Relaxed point defects in CuGa2AsSe2 (I-4m2)

Each is one defect in a periodic cell, named by the atoms that it adds and removes. Nearby atoms may have rearranged, and its site needn't be the most stable one. Unless it was free, the lattice is the bulk crystal's, which may come from another functional.

One Se vacancy (As9Cu9Ga18Se17, charge -2), loosely relaxed in r2SCAN+rVV10:
53
Lattice="11.8413 0 0 0 11.8413 0 5.9206 5.9206 8.4205" pbc="T T T"
Cu 3.961 0.059 0.021
Cu 3.962 3.886 0.032
Cu 11.707 7.86 0.094
Cu 7.1 7.859 0.771
Se 5.97 3.821 1.319
Se 5.971 11.908 1.308
Se 1.988 3.923 1.355
Se 9.901 3.939 1.378
Se 1.981 7.902 1.371
Se 9.691 7.913 1.422
Se 1.985 11.846 1.351
Se 9.88 11.848 1.376
Ga 6.054 6.156 2.179
Ga 6.053 9.542 2.28
Ga 2.053 5.894 2.827
Ga 2.075 9.882 2.85
Ga 2.001 13.799 2.825
Ga 5.941 13.766 2.805
Ga 9.864 13.807 2.838
Ga 9.851 5.909 2.866
Ga 9.858 9.895 2.897
As 4.14 5.906 4.036
As 7.797 5.911 4.131
As 4.163 9.879 4.062
As 11.888 5.928 4.214
As 7.813 9.888 4.176
As 11.904 9.898 4.242
As 3.969 13.77 4.236
As 11.856 13.801 4.248
As 7.9 13.796 4.268
Ga 4.01 7.885 5.456
Ga 7.903 7.891 5.54
Ga 3.94 3.966 5.576
Ga 7.862 3.978 5.613
Ga 11.893 7.905 5.631
Ga 11.877 15.797 5.643
Ga 15.723 11.744 5.655
Ga 7.889 11.789 5.659
Ga 11.899 11.845 5.73
Se 5.937 7.89 7.029
Se 9.872 7.914 7.013
Se 13.923 7.94 6.995
Se 9.902 11.834 7.135
Se 5.908 11.857 7.104
Se 13.797 15.738 7.13
Se 5.899 15.778 7.093
Se 9.89 15.845 7.095
Se 13.787 12.022 7.261
Cu 13.827 5.939 8.343
Cu 9.786 13.843 8.344
Cu 17.741 5.917 8.414
Cu 5.916 9.828 8.405
Cu 13.838 9.892 8.383

One Se vacancy (As9Cu9Ga18Se17, charge -1, atomic moments summing to 0.7 μB), loosely relaxed in r2SCAN+rVV10:
53
Lattice="11.8413 0 0 0 11.8413 0 5.9206 5.9206 8.4205" pbc="T T T"
Cu 3.965 0.05 0
Cu 3.972 3.903 0.023
Cu 11.71 7.877 0.086
Cu 7.085 7.799 0.838
Se 5.976 3.856 1.315
Se 1.992 11.845 1.342
Se 5.974 11.864 1.283
Se 1.996 3.934 1.351
Se 9.903 3.943 1.368
Se 1.976 7.908 1.366
Se 9.694 7.902 1.405
Se 9.887 11.84 1.366
Ga 6.059 6.119 2.361
Ga 6.044 9.553 2.359
Ga 2.06 5.903 2.821
Ga 2.063 9.889 2.842
Ga 5.931 13.75 2.791
Ga 1.988 13.8 2.81
Ga 9.869 13.804 2.821
Ga 9.867 5.908 2.853
Ga 9.862 9.884 2.873
As 4.13 5.92 4.07
As 4.129 9.894 4.092
As 7.841 5.903 4.17
As 11.896 5.928 4.199
As 7.829 9.875 4.174
As 11.894 9.895 4.222
As 3.959 13.789 4.222
As 7.894 13.792 4.24
As 11.851 13.806 4.234
Ga 4.001 7.901 5.475
Ga 3.945 3.969 5.581
Ga 11.89 3.958 5.629
Ga 7.912 7.892 5.562
Ga 11.894 7.905 5.613
Ga 7.863 11.803 5.644
Ga 7.862 15.789 5.619
Ga 11.88 11.845 5.696
Ga 15.738 11.797 5.654
Se 5.935 7.899 7.022
Se 9.891 7.918 7.025
Se 13.912 7.935 7
Se 9.884 11.837 7.116
Se 5.897 11.864 7.107
Se 13.816 15.745 7.111
Se 5.898 15.79 7.085
Se 9.898 15.836 7.082
Se 13.764 11.994 7.239
Cu 13.832 5.942 8.338
Cu 9.776 13.843 8.34
Cu 17.749 5.926 8.41
Cu 5.922 9.832 8.405
Cu 13.839 9.875 8.377

One Se vacancy (As9Cu9Ga18Se17, charge -3, atomic moments summing to 0.6 μB), loosely relaxed in r2SCAN+rVV10:
53
Lattice="11.8413 0 0 0 11.8413 0 5.9206 5.9206 8.4205" pbc="T T T"
Cu 3.965 0.064 0.032
Cu 3.968 3.883 0.049
Cu 11.736 7.845 0.069
Cu 7.133 7.905 0.624
Se 5.966 3.876 1.347
Se 5.97 11.908 1.32
Se 1.991 3.922 1.375
Se 9.903 3.933 1.374
Se 1.98 7.905 1.381
Se 9.753 7.91 1.425
Se 9.889 11.843 1.376
Se 1.989 11.857 1.372
Ga 5.969 6.327 2.101
Ga 6.081 9.453 2.21
Ga 2.082 5.904 2.844
Ga 5.884 13.786 2.806
Ga 9.85 13.803 2.841
Ga 9.856 5.906 2.875
Ga 2.128 9.882 2.864
Ga 9.891 9.887 2.907
Ga 2.024 13.806 2.864
As 4.18 5.882 4.022
As 4.251 9.856 4.01
As 7.771 5.915 4.097
As 11.899 5.919 4.226
As 7.825 9.871 4.154
As 11.942 9.912 4.255
As 3.959 13.757 4.301
As 7.872 13.792 4.254
As 11.847 13.807 4.255
Ga 4.038 7.877 5.408
Ga 7.923 7.876 5.527
Ga 7.845 3.983 5.598
Ga 15.719 3.994 5.62
Ga 11.914 7.908 5.634
Ga 7.866 11.779 5.645
Ga 15.648 11.659 5.681
Ga 11.862 15.794 5.674
Ga 11.892 11.86 5.755
Se 5.953 7.88 7.019
Se 9.889 7.917 7.015
Se 13.954 7.944 6.984
Se 5.911 11.834 7.096
Se 9.879 11.822 7.126
Se 5.906 15.769 7.097
Se 9.86 15.853 7.097
Se 13.732 15.699 7.206
Se 13.717 12.071 7.345
Cu 13.82 5.947 8.344
Cu 9.747 13.837 8.324
Cu 5.928 9.813 8.409
Cu 13.821 9.886 8.381
Cu 17.756 17.752 8.415

One As vacancy (As8Cu9Ga18Se18, charge -3), loosely relaxed in r2SCAN+rVV10:
53
Lattice="11.8413 0 0 0 11.8413 0 5.9206 5.9206 8.4205" pbc="T T T"
Cu 3.953 3.904 0.023
Cu 11.794 4.008 0.038
Cu 0.035 11.812 0.028
Se 1.986 4.045 1.329
Se 5.966 3.957 1.346
Se 5.96 7.893 1.323
Se 9.868 11.746 1.31
Se 5.918 11.845 1.348
Se 9.911 7.824 1.383
Se 1.989 7.97 1.384
Se 1.987 11.937 1.41
Se 9.917 3.837 1.459
Ga 9.943 5.84 2.832
Ga 5.933 5.929 2.803
Ga 13.764 5.968 2.8
Ga 9.906 9.818 2.805
Ga 5.901 9.855 2.794
Ga 13.723 9.963 2.813
Ga 5.931 13.812 2.856
Ga 13.217 2.182 3.003
Ga 10.515 13.449 3.043
As 3.811 13.839 4.112
As 8.074 13.769 4.099
As 3.95 5.921 4.207
As 7.918 5.891 4.212
As 3.918 9.888 4.202
As 7.883 9.855 4.207
As 11.868 5.783 4.302
As 11.799 10.044 4.312
Ga 11.481 12.483 5.372
Ga 12.048 15.189 5.407
Ga 3.957 7.903 5.611
Ga 7.881 7.873 5.621
Ga 11.838 7.904 5.558
Ga 7.846 11.879 5.609
Ga 15.71 11.913 5.58
Ga 3.994 15.736 5.614
Ga 7.989 15.692 5.599
Se 5.852 11.882 7.03
Se 13.707 11.89 6.953
Se 5.997 15.799 7.029
Se 9.965 15.798 7.001
Se 5.92 7.931 7.093
Se 9.871 7.89 7.066
Se 13.825 7.938 7.067
Se 9.775 11.839 7.103
Se 13.912 15.798 7.084
Cu 13.774 5.924 8.39
Cu 13.872 9.925 8.416
Cu 5.937 13.826 8.417
Cu 9.844 13.847 8.385
Cu 13.878 13.767 8.377
Cu 9.815 17.706 8.417

One As vacancy (As8Cu9Ga18Se18, charge +1), loosely relaxed in r2SCAN+rVV10:
53
Lattice="11.8413 0 0 0 11.8413 0 5.9206 5.9206 8.4205" pbc="T T T"
Cu 3.969 0.029 0
Cu 3.935 3.938 0.005
Cu 3.917 7.865 0.031
Cu 7.943 7.875 0.031
Se 1.953 3.95 1.328
Se 5.945 3.965 1.337
Se 5.944 7.886 1.344
Se 1.96 11.809 1.323
Se 9.916 3.934 1.351
Se 1.957 7.873 1.362
Se 9.913 7.889 1.378
Se 5.938 11.827 1.354
Se 9.904 11.843 1.354
Ga 5.926 1.972 2.774
Ga 5.924 5.925 2.805
Ga 9.868 5.903 2.806
Ga 13.808 5.899 2.806
Ga 5.922 9.839 2.807
Ga 13.793 9.846 2.803
Ga 9.887 9.864 2.808
Ga 13.612 13.774 2.773
Ga 10.192 13.785 2.887
As 8.002 13.81 4.148
As 3.944 5.917 4.207
As 7.896 5.911 4.217
As 11.841 5.862 4.228
As 3.942 9.865 4.199
As 7.9 9.867 4.204
As 11.844 9.947 4.245
As 3.858 13.812 4.168
Ga 11.82 12.09 5.534
Ga 3.957 7.894 5.611
Ga 7.868 7.893 5.607
Ga 11.839 7.905 5.647
Ga 15.775 11.848 5.596
Ga 7.901 11.86 5.591
Ga 7.876 15.75 5.6
Ga 15.772 15.772 5.595
Ga 11.806 15.701 5.689
Se 5.923 11.885 7.019
Se 5.903 15.77 7.043
Se 5.918 7.916 7.074
Se 9.855 7.915 7.064
Se 13.833 7.915 7.076
Se 9.876 11.876 7.06
Se 13.807 11.884 7.062
Se 9.829 15.776 7.104
Se 13.828 15.77 7.093
Cu 5.907 9.921 8.383
Cu 13.845 9.894 8.418
Cu 17.751 13.8 8.41
Cu 5.899 17.726 8.386
Cu 13.806 17.75 8.417

One As vacancy (As8Cu9Ga18Se18, charge -1), loosely relaxed in r2SCAN+rVV10:
53
Lattice="11.8413 0 0 0 11.8413 0 5.9206 5.9206 8.4205" pbc="T T T"
Cu 3.962 3.911 0.011
Cu 3.911 7.868 0.03
Cu 7.999 7.903 0.05
Se 1.975 3.944 1.314
Se 9.929 3.977 1.324
Se 5.962 7.889 1.342
Se 1.991 11.775 1.274
Se 9.885 11.84 1.333
Se 5.956 3.953 1.357
Se 1.961 7.869 1.415
Se 9.962 7.909 1.435
Se 5.941 11.842 1.368
Ga 13.229 13.727 2.719
Ga 10.452 1.959 2.773
Ga 5.908 5.925 2.813
Ga 9.913 5.899 2.844
Ga 13.744 5.855 2.824
Ga 5.919 9.845 2.806
Ga 9.931 9.913 2.845
Ga 13.75 9.877 2.814
Ga 5.908 13.814 2.836
As 3.724 13.799 4.096
As 8.125 13.824 4.085
As 3.921 5.893 4.207
As 7.895 5.907 4.212
As 3.934 9.867 4.2
As 7.906 9.878 4.207
As 11.828 5.692 4.319
As 11.852 10.097 4.328
Ga 3.953 7.881 5.599
Ga 7.873 7.892 5.606
Ga 11.841 7.878 5.576
Ga 3.928 11.883 5.57
Ga 7.943 11.904 5.569
Ga 11.827 12.42 5.644
Ga 7.905 15.723 5.597
Ga 15.726 15.715 5.591
Ga 11.752 15.199 5.691
Se 9.87 7.913 7.045
Se 5.939 11.935 6.978
Se 5.9 15.772 6.999
Se 5.916 7.934 7.071
Se 13.822 7.924 7.055
Se 9.867 11.855 7.084
Se 13.847 11.9 7.09
Se 9.803 15.805 7.14
Se 13.813 15.789 7.097
Cu 13.781 5.931 8.403
Cu 9.905 5.957 8.417
Cu 13.837 9.886 8.415
Cu 5.929 9.97 8.362
Cu 5.941 13.832 8.418
Cu 5.895 17.724 8.383

One As vacancy (As8Cu9Ga18Se18, charge -4, atomic moments summing to 0.7 μB), loosely relaxed in r2SCAN+rVV10:
53
Lattice="11.8413 0 0 0 11.8413 0 5.9206 5.9206 8.4205" pbc="T T T"
Cu 3.92 3.918 0.03
Cu 11.82 4.005 0.045
Cu 11.842 11.824 0.058
Se 5.961 7.889 1.322
Se 5.918 11.843 1.345
Se 5.949 3.939 1.35
Se 9.898 3.917 1.421
Se 1.977 3.978 1.379
Se 2.012 7.934 1.372
Se 9.909 7.889 1.369
Se 9.851 11.825 1.361
Se 1.985 11.899 1.407
Ga 5.92 5.918 2.8
Ga 9.939 5.895 2.806
Ga 13.746 5.933 2.793
Ga 5.903 9.856 2.793
Ga 9.918 9.873 2.802
Ga 13.734 9.926 2.8
Ga 5.931 13.801 2.885
Ga 10.5 13.624 3.128
Ga 13.187 13.889 3.132
As 3.833 13.816 4.124
As 8.053 13.792 4.111
As 3.937 5.908 4.206
As 7.911 5.9 4.202
As 3.927 9.883 4.212
As 7.889 9.861 4.207
As 11.844 5.804 4.29
As 11.821 10.024 4.302
Ga 11.653 12.47 5.284
Ga 11.918 15.157 5.282
Ga 11.828 7.901 5.529
Ga 3.947 7.891 5.612
Ga 7.883 7.876 5.622
Ga 7.903 11.89 5.61
Ga 15.764 11.91 5.608
Ga 3.963 15.718 5.62
Ga 7.954 15.705 5.612
Se 5.918 11.881 7.043
Se 13.786 11.87 6.992
Se 5.963 15.825 7.042
Se 9.926 15.798 7.006
Se 13.849 15.789 7.034
Se 5.916 7.934 7.093
Se 9.87 7.89 7.068
Se 13.809 7.922 7.062
Se 9.854 11.823 7.052
Cu 13.86 9.91 8.417
Cu 5.946 13.838 8.417
Cu 9.852 13.814 8.355
Cu 13.874 13.791 8.368
Cu 9.808 17.7 8.417
Cu 13.788 17.733 8.382

One As vacancy (As8Cu9Ga18Se18, charge -2, atomic moments summing to 0.6 μB), relaxed in r2SCAN+rVV10:
53
Lattice="11.8413 0 0 0 11.8413 0 5.9206 5.9206 8.4205" pbc="T T T"
Cu 3.964 3.91 0.013
Cu 7.972 7.865 -0.001
Se 1.983 4.007 1.31
Se 5.958 7.888 1.335
Se 9.879 11.784 1.326
Se 1.991 11.871 1.345
Se 5.963 3.949 1.353
Se 9.923 3.881 1.41
Se 1.974 7.929 1.396
Se 9.932 7.851 1.403
Se 5.932 11.842 1.36
Ga 5.922 5.921 2.809
Ga 9.93 5.858 2.84
Ga 13.759 5.919 2.805
Ga 5.902 9.848 2.803
Ga 9.914 9.851 2.82
Ga 13.729 9.927 2.809
Ga 13.244 2.045 2.86
Ga 10.504 13.614 2.931
Ga 5.927 13.81 2.851
As 3.775 13.829 4.107
As 8.101 13.788 4.097
As 3.937 5.909 4.206
As 7.908 5.888 4.214
As 3.915 9.88 4.201
As 7.889 9.862 4.207
As 11.857 5.745 4.306
As 11.818 10.072 4.314
Ga 11.641 12.473 5.483
Ga 3.949 7.894 5.605
Ga 7.876 7.876 5.612
Ga 11.836 7.898 5.56
Ga 7.881 11.887 5.593
Ga 15.725 11.903 5.575
Ga 11.914 15.214 5.553
Ga 3.949 15.732 5.607
Ga 7.957 15.699 5.602
Se 5.88 11.903 7.008
Se 13.749 11.894 7.004
Se 5.959 15.788 7.017
Se 5.916 7.93 7.078
Se 9.871 7.903 7.054
Se 13.816 7.934 7.06
Se 9.813 11.85 7.089
Se 9.899 15.802 7.067
Se 13.877 15.796 7.102
Cu 13.781 5.935 8.401
Cu 13.858 9.908 8.418
Cu 17.734 9.944 8.413
Cu 5.937 13.828 8.416
Cu 9.836 13.819 8.417
Cu 5.927 17.728 8.418
Cu 9.866 17.757 8.417

One Cu vacancy (As9Cu8Ga18Se18, charge -1), relaxed in r2SCAN+rVV10:
53
Lattice="11.8413 0 0 0 11.8413 0 5.9206 5.9206 8.4205" pbc="T T T"
Cu 3.932 3.936 -0.001
Cu 3.933 7.898 0.005
Cu 7.897 7.899 0.001
Cu 3.901 11.837 0.067
Cu 7.967 11.838 0.062
Se 1.973 3.931 1.348
Se 5.933 3.942 1.346
Se 9.893 3.934 1.338
Se 9.895 7.891 1.346
Se 5.953 11.85 1.341
Se 10.015 11.83 1.289
Se 1.975 7.895 1.354
Se 5.936 7.894 1.35
Se 1.92 11.83 1.353
Ga 5.906 5.911 2.804
Ga 9.851 5.903 2.79
Ga 13.799 5.904 2.793
Ga 1.978 9.892 2.792
Ga 5.919 9.874 2.795
Ga 9.87 9.903 2.761
Ga 1.979 13.771 2.794
Ga 5.915 13.806 2.809
Ga 9.867 13.76 2.767
As 3.931 5.919 4.21
As 7.887 5.922 4.208
As 11.826 5.907 4.209
As 3.949 9.873 4.21
As 7.902 9.87 4.195
As 11.837 9.853 4.21
As 3.947 13.827 4.225
As 7.899 13.822 4.21
As 11.839 13.81 4.213
Ga 3.968 7.902 5.627
Ga 7.847 7.903 5.627
Ga 11.822 7.881 5.627
Ga 7.882 11.839 5.611
Ga 11.829 11.829 5.615
Ga 15.791 11.844 5.624
Ga 11.822 15.775 5.631
Ga 3.979 15.793 5.66
Ga 7.838 15.79 5.654
Se 5.906 7.843 7.067
Se 9.849 7.897 7.073
Se 13.813 7.899 7.066
Se 5.925 11.876 7.079
Se 9.859 11.858 7.074
Se 13.812 11.859 7.07
Se 9.853 15.817 7.082
Se 13.809 15.817 7.075
Se 5.906 15.938 7.131
Cu 5.911 9.824 8.353
Cu 13.815 9.857 8.415
Cu 5.913 13.89 8.357

One Ga vacancy (As9Cu9Ga17Se18, charge -3), loosely relaxed in r2SCAN+rVV10:
53
Lattice="11.8413 0 0 0 11.8413 0 5.9206 5.9206 8.4205" pbc="T T T"
Cu 0.014 3.955 0.015
Cu 11.846 7.902 0.027
Cu 11.828 11.844 0.035
Se 5.946 3.939 1.311
Se 5.94 7.883 1.3
Se 5.921 11.825 1.339
Se 2.018 3.951 1.352
Se 9.898 3.952 1.368
Se 2.017 7.918 1.358
Se 9.885 7.934 1.374
Se 1.98 11.84 1.384
Se 9.857 11.84 1.367
Ga 5.9 1.971 2.794
Ga 5.922 5.913 2.761
Ga 9.892 5.94 2.79
Ga 13.79 5.93 2.777
Ga 5.897 9.83 2.8
Ga 9.994 9.879 2.901
Ga 13.646 9.857 2.906
Ga 9.961 13.824 2.852
Ga 13.685 13.83 2.863
As 3.95 5.916 4.195
As 7.894 5.918 4.2
As 11.843 5.951 4.228
As 3.923 9.888 4.203
As 7.891 9.891 4.19
As 3.925 13.775 4.199
As 7.891 13.787 4.183
As 11.812 13.567 4.354
As 11.813 10.215 4.466
Ga 11.83 8.039 5.535
Ga 11.831 15.685 5.504
Ga 3.939 7.912 5.6
Ga 7.894 7.919 5.599
Ga 3.934 15.754 5.594
Ga 7.887 15.754 5.598
Ga 7.947 11.837 5.689
Ga 15.762 11.825 5.714
Se 9.953 11.827 6.92
Se 13.814 7.891 7.05
Se 13.816 11.813 7.011
Se 9.866 15.787 7.038
Se 13.806 15.781 7.038
Se 5.923 7.913 7.063
Se 9.861 7.893 7.055
Se 5.95 11.871 7.08
Se 5.914 15.819 7.059
Cu 9.847 9.921 8.339
Cu 9.843 13.714 8.332
Cu 13.854 9.89 8.38
Cu 13.836 13.73 8.364
Cu 9.831 17.735 8.408
Cu 13.801 17.732 8.395

One Ga vacancy (As9Cu9Ga17Se18, charge -2, atomic moments summing to 0.8 μB), loosely relaxed in r2SCAN+rVV10:
53
Lattice="11.8413 0 0 0 11.8413 0 5.9206 5.9206 8.4205" pbc="T T T"
Cu 0.021 3.963 0.01
Cu 11.853 7.908 0.028
Cu 11.827 11.849 0.031
Se 5.948 3.941 1.311
Se 5.956 7.886 1.297
Se 5.921 11.829 1.328
Se 2.013 3.941 1.351
Se 9.91 3.954 1.364
Se 2.02 7.915 1.354
Se 9.901 7.937 1.385
Se 1.979 11.836 1.37
Se 9.858 11.849 1.36
Ga 5.92 5.916 2.763
Ga 9.886 5.937 2.797
Ga 13.786 5.925 2.774
Ga 5.898 9.831 2.795
Ga 5.894 13.799 2.793
Ga 9.985 9.888 2.906
Ga 13.643 9.853 2.896
Ga 9.935 13.81 2.856
Ga 13.688 13.808 2.858
As 3.945 5.917 4.189
As 7.891 5.918 4.2
As 11.841 5.944 4.229
As 3.923 9.882 4.193
As 7.887 9.885 4.192
As 3.922 13.781 4.199
As 7.881 13.785 4.192
As 11.809 13.568 4.351
As 11.816 10.214 4.463
Ga 11.819 8.032 5.536
Ga 11.819 15.682 5.52
Ga 3.945 7.91 5.594
Ga 7.878 7.914 5.601
Ga 3.938 15.758 5.594
Ga 7.876 15.755 5.599
Ga 7.937 11.824 5.69
Ga 15.771 11.822 5.692
Se 9.959 11.833 6.917
Se 13.818 7.899 7.047
Se 13.837 11.82 7.034
Se 9.854 15.786 7.048
Se 13.808 15.788 7.042
Se 5.916 7.917 7.069
Se 9.854 7.903 7.057
Se 5.943 11.877 7.082
Se 5.911 15.82 7.064
Cu 9.847 9.928 8.347
Cu 9.854 13.71 8.336
Cu 13.868 9.881 8.395
Cu 13.875 13.74 8.362
Cu 9.83 17.739 8.403
Cu 13.801 17.742 8.394

One interstitial Se atom (As9Cu9Ga18Se19, charge -2), loosely relaxed in r2SCAN+rVV10:
55
Lattice="11.8413 0 0 0 11.8413 0 5.9206 5.9206 8.4205" pbc="T T T"
Cu 0.045 3.923 0.039
Cu 3.91 3.913 0.023
Cu 3.984 7.888 0.02
Cu 7.793 3.889 0.074
Cu 3.903 11.818 0.065
Cu 7.805 11.811 0.078
Cu 0.191 7.899 0.212
Cu 7.64 8.088 0.163
Se 9.906 11.789 1.201
Se 9.871 3.807 1.294
Se 1.993 3.965 1.435
Se 5.865 3.928 1.452
Se 1.982 11.836 1.459
Se 5.863 11.822 1.472
Se 5.81 7.934 1.587
Se 2.19 7.952 1.57
Ga 8.94 9.487 1.804
Se 10.672 7.882 2.365
Ga 9.855 13.642 2.731
Ga 9.913 5.713 2.756
Ga 5.864 5.864 2.945
Ga 13.847 5.899 2.946
Ga 5.871 13.791 2.898
Ga 13.79 13.819 2.861
Ga 5.76 9.944 3.098
Ga 13.708 9.938 3.077
As 7.939 9.864 4.136
As 7.949 5.903 4.158
As 11.59 9.914 4.223
As 11.782 13.736 4.221
As 7.925 13.783 4.201
As 11.823 5.868 4.266
As 3.901 13.853 4.289
As 3.947 5.883 4.429
As 3.823 10.051 4.539
Ga 8.038 3.957 5.554
Ga 7.93 7.907 5.563
Ga 11.802 7.953 5.609
Ga 7.957 11.799 5.611
Ga 11.722 15.735 5.551
Ga 15.752 7.946 5.725
Ga 11.815 11.75 5.683
Ga 15.823 15.693 5.895
Ga 15.7 12.122 6.033
Se 6.238 15.87 7.043
Se 13.545 15.914 6.992
Se 5.982 7.923 7.059
Se 9.835 7.875 7.106
Se 13.741 7.89 7.133
Se 9.844 11.856 7.134
Se 9.885 15.796 7.1
Se 6.11 11.847 7.165
Se 13.553 11.875 7.312
Se 15.763 14.051 7.858
Cu 6.005 5.948 8.392

One interstitial Se atom (As9Cu9Ga18Se19, charge -1, atomic moments summing to 0.7 μB), loosely relaxed in r2SCAN+rVV10:
55
Lattice="11.8413 0 0 0 11.8413 0 5.9206 5.9206 8.4205" pbc="T T T"
Cu 0.049 3.938 0.042
Cu 3.902 3.914 0.033
Cu 7.802 3.931 0.073
Cu 3.898 11.821 0.082
Cu 7.807 11.815 0.093
Cu 0.214 7.924 0.167
Cu 7.619 8.121 0.197
Se 9.917 11.771 1.202
Se 9.88 3.835 1.302
Se 1.99 3.947 1.445
Se 5.866 3.933 1.444
Se 2.2 7.93 1.542
Se 1.977 11.821 1.472
Se 5.861 11.833 1.476
Se 5.793 7.943 1.58
Ga 9.011 9.516 1.856
Se 10.757 7.864 2.261
Ga 9.849 13.653 2.727
Ga 9.92 5.713 2.803
Ga 5.869 5.87 2.931
Ga 13.841 5.887 2.936
Ga 5.864 13.804 2.903
Ga 13.787 13.805 2.878
Ga 13.672 9.905 3.057
Ga 5.741 9.95 3.078
As 7.914 9.853 4.127
As 7.945 5.924 4.163
As 11.575 9.864 4.249
As 11.773 13.713 4.219
As 7.924 13.791 4.193
As 11.837 5.865 4.3
As 3.901 13.847 4.32
As 3.948 5.891 4.407
As 3.8 10.008 4.506
Ga 8.052 3.963 5.546
Ga 7.933 7.905 5.585
Ga 7.951 11.809 5.59
Ga 11.72 15.704 5.556
Ga 11.822 7.936 5.659
Ga 15.752 7.929 5.734
Ga 11.791 11.731 5.683
Ga 15.823 15.723 5.873
Ga 15.694 12.043 5.974
Se 6.232 15.861 7.029
Se 13.562 15.933 6.992
Se 5.981 7.929 7.071
Se 9.837 7.873 7.123
Se 9.825 11.845 7.132
Se 6.072 11.852 7.137
Se 9.885 15.81 7.104
Se 13.757 7.9 7.166
Se 13.574 11.9 7.282
Se 15.727 14.129 7.933
Cu 6.017 5.93 8.387
Cu 9.904 13.816 8.406

One interstitial Se atom (As9Cu9Ga18Se19, charge -3, atomic moments summing to 0.8 μB), loosely relaxed in r2SCAN+rVV10:
55
Lattice="11.8413 0 0 0 11.8413 0 5.9206 5.9206 8.4205" pbc="T T T"
Cu 0.128 0.036 0.02
Cu 3.93 3.911 0.029
Cu 3.983 7.88 0.046
Cu 7.55 8.011 0.023
Cu 0.078 3.885 0.05
Cu 7.794 3.873 0.072
Cu 3.943 11.802 0.08
Cu 7.863 11.84 0.137
Cu 0.18 7.868 0.184
Se 9.876 3.918 1.277
Se 9.967 11.933 1.26
Se 5.879 3.919 1.471
Se 2.012 3.961 1.45
Se 2.024 11.831 1.481
Se 5.893 11.817 1.503
Se 2.167 7.939 1.569
Se 5.824 7.889 1.608
Ga 8.76 9.603 1.605
Se 10.577 8.016 2.318
Ga 9.861 1.942 2.734
Ga 9.882 5.837 2.728
Ga 5.876 13.792 2.921
Ga 13.795 13.819 2.879
Ga 5.849 5.852 2.978
Ga 13.836 5.903 2.962
Ga 5.839 9.913 3.121
Ga 13.725 9.922 3.087
As 8.042 9.862 4.123
As 7.943 5.912 4.193
As 11.787 5.916 4.24
As 11.574 9.919 4.171
As 7.932 13.804 4.225
As 11.777 13.803 4.229
As 3.9 13.804 4.3
As 3.926 5.823 4.457
As 3.859 10.002 4.528
Ga 11.731 3.967 5.548
Ga 7.99 3.967 5.602
Ga 7.948 7.937 5.574
Ga 11.813 7.985 5.595
Ga 7.991 11.772 5.597
Ga 11.768 11.769 5.62
Ga 15.763 7.902 5.724
Ga 15.721 12.041 6.038
Ga 15.771 15.604 5.956
Se 13.521 15.947 7.033
Se 5.995 7.908 7.058
Se 9.865 7.865 7.12
Se 13.743 7.878 7.129
Se 6.193 11.783 7.148
Se 9.857 11.855 7.134
Se 9.878 15.789 7.108
Se 6.185 15.861 7.109
Se 13.478 11.796 7.229
Se 15.725 13.819 7.808

One interstitial As atom (As10Cu9Ga18Se18, charge +1), loosely relaxed in r2SCAN+rVV10:
55
Lattice="11.8413 0 0 0 11.8413 0 5.9206 5.9206 8.4205" pbc="T T T"
Cu 7.924 3.936 0.002
Cu 0.07 7.877 0
Cu 3.96 11.843 0.009
Cu 7.929 7.873 0.069
Cu 7.918 11.831 0.084
Se 2.03 3.94 1.323
Se 9.93 3.942 1.327
Se 5.974 3.953 1.355
Se 5.931 7.848 1.421
Se 9.959 7.82 1.382
Se 2.038 7.889 1.359
Se 2.014 11.836 1.364
Se 5.919 11.91 1.445
Se 9.961 11.892 1.395
Ga 2.018 1.982 2.778
Ga 5.947 2.03 2.845
Ga 9.897 2.015 2.8
Ga 2.026 5.891 2.771
Ga 5.952 5.884 2.834
Ga 9.918 5.865 2.807
Ga 9.888 9.843 2.81
Ga 1.997 9.856 2.807
Ga 5.933 9.862 2.836
As 3.976 5.924 4.214
As 7.946 5.924 4.191
As 11.891 5.949 4.175
As 3.956 9.869 4.237
As 7.92 9.863 4.22
As 11.867 9.858 4.22
As 3.967 13.825 4.226
As 7.938 13.811 4.2
As 11.874 13.784 4.176
Ga 11.607 3.955 5.428
Ga 7.958 3.952 5.546
Ga 4.153 3.965 5.568
Ga 3.978 7.887 5.635
Ga 7.925 7.876 5.623
Ga 11.845 7.887 5.642
Ga 3.982 11.848 5.634
Ga 7.927 11.845 5.623
Ga 11.848 11.833 5.631
Se 6.142 15.78 7.033
Se 5.955 7.895 7.072
Se 9.89 7.908 7.086
Se 13.839 7.889 7.08
Se 5.958 11.853 7.07
Se 9.896 11.861 7.079
Se 13.839 11.863 7.074
Se 9.782 15.813 7.054
Se 12.751 15.806 7.533
As 15.056 15.791 7.735
Cu 5.96 9.855 8.4
Cu 9.914 9.868 8.418
Cu 9.891 13.814 8.41
Cu 5.96 17.725 8.386
